Relaxed surfaces of LiVSiO4 (Pnma)

Miller indices refer to the conventional cell with roughly a = 10.1 Å, b = 5.8 Å, c = 4.7 Å. A slab's termination, or an adsorbate's site, needn't be the most stable one. Unless it was free, the lattice is the bulk crystal's, which may come from another functional.

A (010) slab with H added as an adsorbate (1 H, 16 Li, 64 O, 16 Si and 16 V atoms, net moment 33 μB), relaxed in r2SCAN+U with the first 34 atoms held:
113
Lattice="9.4419 0 0 0 10.3039 0 0 0 25.9685" pbc="T T F"
Li 4.502 0.237 6.106
Li 9.224 0.237 6.108
O 3.37 1.837 6.254
O 8.096 1.839 6.254
O 3.856 7.209 6.301
O 8.574 7.206 6.3
O 4.114 4.625 7.239
O 8.829 4.626 7.248
O 7.801 9.782 7.249
Si 4.558 6.182 7.348
Si 9.277 6.181 7.349
O 3.087 9.781 7.254
Si 2.544 0.999 7.393
Si 7.265 1.003 7.39
O 0.946 1.108 7.36
O 5.667 1.114 7.356
V 4.51 2.825 7.49
V 9.235 2.825 7.492
O 1.424 6.312 7.478
O 6.147 6.312 7.478
V 2.551 7.875 7.512
V 7.272 7.877 7.512
O 3.284 1.713 8.716
O 8.004 1.712 8.715
O 3.77 6.8 8.729
O 8.492 6.805 8.73
Li 2.362 5.239 8.896
Li 7.079 5.217 8.874
Li 4.719 0.05 8.967
Li 9.44 0.064 8.978
O 0.998 3.329 9.072
O 5.721 3.334 9.07
O 1.329 8.55 9.067
O 6.047 8.55 9.068
O 3.396 4.13 10.249
O 8.117 4.127 10.245
O 1.418 0.535 10.335
O 6.136 0.528 10.341
V 2.351 2.338 10.326
V 7.074 2.337 10.329
Si 0.273 4.19 10.29
Si 4.994 4.195 10.284
O 0.937 5.66 10.337
O 5.658 5.663 10.324
V 4.712 7.476 10.305
V 9.437 7.483 10.301
O 3.662 9.281 10.274
O 8.386 9.285 10.261
Si 2.062 9.353 10.311
Si 6.789 9.352 10.306
O 0.972 3.33 11.546
O 5.696 3.339 11.54
O 1.343 8.519 11.555
O 6.089 8.495 11.555
Li 2.363 5.187 11.706
Li 7.078 5.19 11.685
Li 0.02 10.224 11.794
Li 4.724 10.254 11.777
O 3.336 1.814 11.936
O 8.055 1.814 11.94
O 3.726 6.948 11.919
O 8.447 6.947 11.904
V 4.723 2.816 13.137
O 3.774 4.617 13.136
O 8.484 4.6 13.118
Si 9.136 6.08 13.147
O 1.045 1.024 13.243
Si 2.642 0.958 13.189
O 5.763 1.024 13.225
Si 7.361 0.95 13.188
V 9.437 2.81 13.151
Si 4.428 6.098 13.168
O 1.289 6.151 13.233
O 6.026 6.164 13.2
V 2.356 7.961 13.182
V 7.068 7.972 13.176
O 3.303 9.795 13.188
O 8.021 9.782 13.162
O 3.382 1.822 14.409
O 8.091 1.794 14.42
O 3.714 6.885 14.432
O 8.356 6.867 14.375
Li 2.359 5.102 14.499
Li 7.077 5.082 14.47
Li 4.75 10.25 14.613
Li 9.391 0.008 14.678
O 0.927 3.463 14.775
O 5.657 3.459 14.756
O 1.422 8.569 14.823
O 6.131 8.652 14.76
V 2.195 2.356 15.945
V 0.091 7.523 15.892
V 6.868 2.324 15.979
V 4.923 7.568 15.965
O 8.047 4.013 16.149
Si 0.204 4.134 16.131
O 3.32 4.072 16.106
Si 4.921 4.165 16.081
O 3.753 9.128 16.054
O 8.482 9.238 16.101
Si 2.183 9.342 16.075
Si 6.893 9.307 16.145
O 6.364 0.541 16.2
O 1.67 0.555 16.152
O 5.476 5.682 16.247
O 0.736 5.648 16.357
O 1.048 3.254 17.235
O 5.726 3.312 17.223
O 6.188 8.275 17.194
Li 2.159 4.85 17.398
Li 6.883 4.894 17.369
O 1.467 8.485 17.351
H 0.91 9.057 17.89

A (010) slab with H added as an adsorbate (1 H, 16 Li, 64 O, 16 Si and 16 V atoms, net moment 33 μB), relaxed in r2SCAN+U with the first 34 atoms held:
113
Lattice="9.4419 0 0 0 10.3039 0 0 0 25.9685" pbc="T T F"
Li 4.502 0.237 6.106
Li 9.224 0.237 6.108
O 3.37 1.837 6.254
O 8.096 1.839 6.254
O 3.856 7.209 6.301
O 8.574 7.206 6.3
O 4.114 4.625 7.239
O 8.829 4.626 7.248
O 7.801 9.782 7.249
Si 4.558 6.182 7.348
Si 9.277 6.181 7.349
O 3.087 9.781 7.254
Si 2.544 0.999 7.393
Si 7.265 1.003 7.39
O 0.946 1.108 7.36
O 5.667 1.114 7.356
V 4.51 2.825 7.49
V 9.235 2.825 7.492
O 1.424 6.312 7.478
O 6.147 6.312 7.478
V 2.551 7.875 7.512
V 7.272 7.877 7.512
O 3.284 1.713 8.716
O 8.004 1.712 8.715
O 3.77 6.8 8.729
O 8.492 6.805 8.73
Li 2.362 5.239 8.896
Li 7.079 5.217 8.874
Li 4.719 0.05 8.967
Li 9.44 0.064 8.978
O 0.998 3.329 9.072
O 5.721 3.334 9.07
O 1.329 8.55 9.067
O 6.047 8.55 9.068
O 3.398 4.133 10.242
O 3.671 9.277 10.247
O 1.42 0.524 10.349
O 6.141 0.528 10.335
V 2.35 2.341 10.326
V 7.08 2.34 10.335
O 8.12 4.133 10.254
Si 0.277 4.19 10.295
Si 4.996 4.192 10.286
O 0.939 5.663 10.331
O 5.658 5.664 10.329
V 4.72 7.476 10.296
V 9.44 7.478 10.297
Si 2.074 9.35 10.307
O 8.392 9.28 10.259
Si 6.795 9.354 10.304
O 5.702 3.34 11.54
O 1.373 8.482 11.548
O 0.975 3.348 11.559
O 6.101 8.496 11.556
Li 2.374 5.188 11.681
Li 7.073 5.179 11.701
Li 4.724 10.283 11.741
Li 0.015 10.272 11.797
O 3.339 1.81 11.911
O 8.071 1.809 11.934
O 3.726 6.957 11.909
O 8.461 6.958 11.922
V 4.713 2.809 13.143
O 3.776 4.628 13.106
O 3.295 9.768 13.089
Si 2.651 0.943 13.167
O 5.772 1.02 13.22
Si 7.372 0.957 13.194
V 9.428 2.816 13.178
O 8.472 4.619 13.152
O 1.302 6.146 13.242
Si 4.429 6.11 13.161
Si 9.146 6.085 13.162
O 6.028 6.191 13.213
V 2.35 7.969 13.163
V 7.094 7.999 13.164
O 8.042 9.794 13.156
O 1.056 1.039 13.251
O 3.436 1.75 14.372
O 8.052 1.838 14.416
Li 2.337 4.913 14.406
O 3.704 6.926 14.4
O 8.415 6.899 14.408
Li 7.024 5.068 14.487
Li 4.701 10.228 14.525
Li 0.1 0.031 14.736
O 1.396 8.665 14.711
O 0.893 3.452 14.837
O 5.578 3.511 14.767
O 6.195 8.703 14.758
V 0.16 7.552 15.891
V 4.957 7.617 15.936
O 3.827 9.17 15.929
V 2.273 2.306 15.973
V 6.755 2.35 15.983
Si 0.117 4.115 16.131
Si 4.81 4.236 16.091
O 3.212 4.27 16.118
O 8.56 9.135 16.066
Si 2.231 9.224 16.1
O 7.966 3.969 16.186
O 5.458 5.725 16.24
Si 6.963 9.291 16.159
O 1.684 0.403 16.341
O 6.557 0.547 16.324
O 0.568 5.636 16.354
Li 2.279 5.986 16.974
O 1.707 7.955 17.025
O 5.601 3.339 17.212
O 6.235 8.267 17.185
O 0.806 3.181 17.366
Li 6.798 4.911 17.388
H 0.264 2.494 17.763

A (010) slab with H added as an adsorbate (1 H, 16 Li, 64 O, 16 Si and 16 V atoms, net moment 33 μB), relaxed in r2SCAN+U with the first 34 atoms held:
113
Lattice="9.4419 0 0 0 10.3039 0 0 0 25.9685" pbc="T T F"
Li 4.502 0.237 6.106
Li 9.224 0.237 6.108
O 3.37 1.837 6.254
O 8.096 1.839 6.254
O 3.856 7.209 6.301
O 8.574 7.206 6.3
O 4.114 4.625 7.239
O 8.829 4.626 7.248
O 7.801 9.782 7.249
Si 4.558 6.182 7.348
Si 9.277 6.181 7.349
O 3.087 9.781 7.254
Si 2.544 0.999 7.393
Si 7.265 1.003 7.39
O 0.946 1.108 7.36
O 5.667 1.114 7.356
V 4.51 2.825 7.49
V 9.235 2.825 7.492
O 1.424 6.312 7.478
O 6.147 6.312 7.478
V 2.551 7.875 7.512
V 7.272 7.877 7.512
O 3.284 1.713 8.716
O 8.004 1.712 8.715
O 3.77 6.8 8.729
O 8.492 6.805 8.73
Li 2.362 5.239 8.896
Li 7.079 5.217 8.874
Li 4.719 0.05 8.967
Li 9.44 0.064 8.978
O 0.998 3.329 9.072
O 5.721 3.334 9.07
O 1.329 8.55 9.067
O 6.047 8.55 9.068
O 3.396 4.125 10.247
O 1.414 0.525 10.342
O 6.143 0.534 10.329
V 2.356 2.334 10.332
V 7.071 2.346 10.321
O 8.119 4.133 10.251
Si 0.275 4.192 10.288
Si 4.995 4.195 10.289
O 0.94 5.662 10.33
O 5.657 5.664 10.333
V 4.715 7.481 10.303
V 9.433 7.475 10.305
Si 2.068 9.348 10.31
O 3.666 9.288 10.267
O 8.387 9.279 10.254
Si 6.789 9.355 10.303
O 0.982 3.34 11.547
O 5.693 3.339 11.544
O 6.072 8.51 11.545
O 1.371 8.498 11.564
Li 2.354 5.177 11.703
Li 7.075 5.184 11.715
Li 0.01 10.258 11.751
Li 4.722 10.266 11.754
O 3.336 1.787 11.941
O 8.071 1.835 11.921
O 8.44 6.945 11.915
O 3.731 6.959 11.915
Si 7.37 0.954 13.149
V 0.009 2.819 13.15
V 4.713 2.804 13.144
O 3.764 4.602 13.122
O 8.026 9.79 13.099
Si 2.646 0.945 13.212
O 1.047 1.013 13.241
O 5.774 1.025 13.19
O 8.502 4.621 13.156
Si 4.414 6.083 13.16
Si 9.142 6.106 13.17
O 1.297 6.191 13.211
O 6.011 6.157 13.234
V 2.368 7.977 13.193
V 7.056 7.979 13.166
O 3.322 9.778 13.202
O 3.362 1.809 14.426
O 8.108 1.781 14.394
O 3.633 6.859 14.392
O 8.408 6.914 14.416
Li 2.362 5.135 14.499
Li 9.405 10.232 14.524
Li 4.844 10.28 14.537
Li 7.055 5.107 14.555
O 6.112 8.637 14.732
O 5.651 3.38 14.769
O 0.939 3.463 14.768
O 1.449 8.687 14.823
V 6.918 2.274 15.94
V 4.954 7.431 15.91
O 8.489 9.232 15.93
V 2.156 2.379 16.009
V 0.097 7.611 15.963
O 6.308 0.502 16.133
O 8.039 4.026 16.116
Si 4.954 4.068 16.128
Si 0.189 4.186 16.085
Si 6.884 9.269 16.123
O 3.35 4.016 16.166
O 0.727 5.713 16.211
O 3.739 9.187 16.238
Si 2.062 9.316 16.24
O 5.543 5.559 16.294
O 1.764 0.582 16.359
H 4.205 9.68 16.932
O 5.773 3.181 17.235
O 1.023 3.369 17.234
O 6.286 8.294 17.231
O 1.365 8.292 17.263
Li 6.893 4.806 17.433
Li 2.162 4.964 17.361

A (010) slab with H added as an adsorbate (1 H, 16 Li, 64 O, 16 Si and 16 V atoms, net moment 33 μB), relaxed in r2SCAN+U with the first 34 atoms held:
113
Lattice="9.4419 0 0 0 10.3039 0 0 0 25.9685" pbc="T T F"
Li 4.502 0.237 6.106
Li 9.224 0.237 6.108
O 3.37 1.837 6.254
O 8.096 1.839 6.254
O 3.856 7.209 6.301
O 8.574 7.206 6.3
O 4.114 4.625 7.239
O 8.829 4.626 7.248
O 7.801 9.782 7.249
Si 4.558 6.182 7.348
Si 9.277 6.181 7.349
O 3.087 9.781 7.254
Si 2.544 0.999 7.393
Si 7.265 1.003 7.39
O 0.946 1.108 7.36
O 5.667 1.114 7.356
V 4.51 2.825 7.49
V 9.235 2.825 7.492
O 1.424 6.312 7.478
O 6.147 6.312 7.478
V 2.551 7.875 7.512
V 7.272 7.877 7.512
O 3.284 1.713 8.716
O 8.004 1.712 8.715
O 3.77 6.8 8.729
O 8.492 6.805 8.73
Li 2.362 5.239 8.896
Li 7.079 5.217 8.874
Li 4.719 0.05 8.967
Li 9.44 0.064 8.978
O 0.998 3.329 9.072
O 5.721 3.334 9.07
O 1.329 8.55 9.067
O 6.047 8.55 9.068
O 3.399 4.13 10.249
O 8.121 4.127 10.245
O 1.417 0.524 10.35
O 6.134 0.529 10.337
V 2.355 2.34 10.331
V 7.081 2.337 10.34
Si 0.277 4.19 10.291
Si 4.998 4.188 10.289
O 0.933 5.667 10.337
O 5.655 5.663 10.328
V 4.72 7.476 10.296
V 9.437 7.485 10.289
O 3.669 9.277 10.257
O 8.388 9.288 10.265
Si 2.072 9.351 10.306
Si 6.791 9.356 10.306
O 5.703 3.339 11.544
O 0.992 3.354 11.549
O 1.373 8.483 11.551
O 6.09 8.506 11.56
Li 2.365 5.136 11.707
Li 7.063 5.165 11.694
Li 0.015 10.284 11.808
Li 4.728 10.294 11.752
O 3.35 1.793 11.914
O 8.068 1.803 11.945
O 3.727 6.954 11.912
O 8.444 6.981 11.896
O 3.781 4.621 13.134
O 8.466 4.627 13.089
Si 9.133 6.09 13.112
V 2.37 7.957 13.143
O 3.28 9.763 13.135
O 1.057 1.046 13.246
Si 2.653 0.95 13.179
O 5.785 1.014 13.244
Si 7.385 0.958 13.214
V 0.005 2.846 13.178
V 4.726 2.801 13.163
Si 4.435 6.1 13.16
O 1.286 6.179 13.237
O 6.03 6.189 13.199
V 7.065 8.003 13.181
O 8.043 9.786 13.212
O 3.437 1.757 14.382
O 8.107 1.822 14.434
O 3.697 6.912 14.397
O 8.38 6.897 14.357
Li 2.374 5.052 14.505
Li 7.059 5.086 14.5
Li 4.718 10.263 14.58
Li 0.038 0.248 14.798
O 5.637 3.463 14.779
O 0.916 3.563 14.783
O 1.439 8.54 14.803
O 6.16 8.654 14.809
V 0.136 7.509 15.78
V 2.227 2.415 15.941
V 6.872 2.367 16.012
V 4.887 7.581 15.964
O 3.755 9.181 15.994
O 8.012 4.06 16.097
Si 4.918 4.226 16.094
Si 2.182 9.366 16.069
O 1.562 0.511 16.155
Si 0.175 4.174 16.159
O 3.325 4.231 16.155
O 5.55 5.726 16.181
Si 6.889 9.253 16.226
O 6.578 0.535 16.3
O 8.477 8.968 16.266
O 0.635 5.75 16.364
O 5.725 3.368 17.236
O 0.938 3.375 17.322
O 6.066 8.302 17.256
O 1.521 8.375 17.282
Li 6.904 4.938 17.364
Li 2.11 4.845 17.477
H 0.98 8.889 17.892

A (010) slab (16 Li, 64 O, 16 Si and 16 V atoms, net moment 32 μB), relaxed in r2SCAN+U with the first 34 atoms held:
112
Lattice="9.4419 0 0 0 10.3039 0 0 0 25.9685" pbc="T T F"
Li 4.502 0.237 6.106
Li 9.224 0.237 6.108
O 3.37 1.837 6.254
O 8.096 1.839 6.254
O 3.856 7.209 6.301
O 8.574 7.206 6.3
O 4.114 4.625 7.239
O 8.829 4.626 7.248
O 7.801 9.782 7.249
Si 4.558 6.182 7.348
Si 9.277 6.181 7.349
O 3.087 9.781 7.254
Si 2.544 0.999 7.393
Si 7.265 1.003 7.39
O 0.946 1.108 7.36
O 5.667 1.114 7.356
V 4.51 2.825 7.49
V 9.235 2.825 7.492
O 1.424 6.312 7.478
O 6.147 6.312 7.478
V 2.551 7.875 7.512
V 7.272 7.877 7.512
O 3.284 1.713 8.716
O 8.004 1.712 8.715
O 3.77 6.8 8.729
O 8.492 6.805 8.73
Li 2.362 5.239 8.896
Li 7.079 5.217 8.874
Li 4.719 0.05 8.967
Li 9.44 0.064 8.978
O 0.998 3.329 9.072
O 5.721 3.334 9.07
O 1.329 8.55 9.067
O 6.047 8.55 9.068
O 3.396 4.131 10.248
O 8.117 4.13 10.248
O 1.418 0.526 10.34
O 6.139 0.526 10.338
V 2.351 2.339 10.327
V 7.071 2.339 10.327
Si 0.273 4.192 10.288
Si 4.994 4.194 10.288
O 0.937 5.662 10.328
O 5.658 5.664 10.329
V 4.719 7.477 10.3
V 9.44 7.477 10.3
O 3.67 9.281 10.259
O 8.391 9.282 10.257
Si 2.072 9.351 10.307
Si 6.793 9.351 10.306
O 0.973 3.338 11.545
O 5.692 3.337 11.543
O 1.375 8.492 11.555
O 6.097 8.491 11.554
Li 2.36 5.179 11.707
Li 7.084 5.187 11.701
Li 0.001 10.27 11.769
Li 4.721 10.273 11.765
O 3.333 1.812 11.929
O 8.054 1.813 11.928
O 3.736 6.962 11.917
O 8.457 6.961 11.917
V 4.71 2.81 13.144
V 9.431 2.81 13.146
O 3.778 4.624 13.132
O 8.499 4.624 13.135
O 3.298 9.79 13.143
O 8.019 9.791 13.141
O 1.036 1.019 13.226
Si 2.634 0.956 13.185
O 5.756 1.02 13.223
Si 7.354 0.957 13.183
Si 4.433 6.103 13.165
Si 9.153 6.103 13.166
O 1.31 6.172 13.214
O 6.031 6.172 13.213
V 2.359 7.976 13.173
V 7.08 7.978 13.172
O 3.36 1.817 14.401
O 8.079 1.816 14.401
O 3.69 6.905 14.404
O 8.41 6.906 14.404
Li 2.358 5.09 14.493
Li 7.077 5.082 14.493
Li 4.722 10.225 14.587
Li 9.441 10.233 14.59
O 1.412 8.651 14.743
O 6.132 8.654 14.742
O 0.921 3.438 14.758
O 5.644 3.441 14.755
V 2.15 2.325 15.984
V 6.868 2.325 15.984
V 0.188 7.58 15.96
V 4.915 7.576 15.959
O 3.786 9.137 15.997
O 8.507 9.146 15.993
O 3.303 4.042 16.111
O 8.026 4.036 16.117
Si 0.181 4.149 16.082
Si 4.901 4.149 16.079
Si 2.197 9.27 16.125
Si 6.918 9.272 16.124
O 1.757 0.524 16.23
O 6.472 0.523 16.234
O 0.717 5.674 16.222
O 5.441 5.673 16.223
O 1.012 3.313 17.219
O 5.727 3.311 17.217
O 1.492 8.246 17.172
O 6.22 8.242 17.17
Li 2.14 4.917 17.363
Li 6.86 4.912 17.366
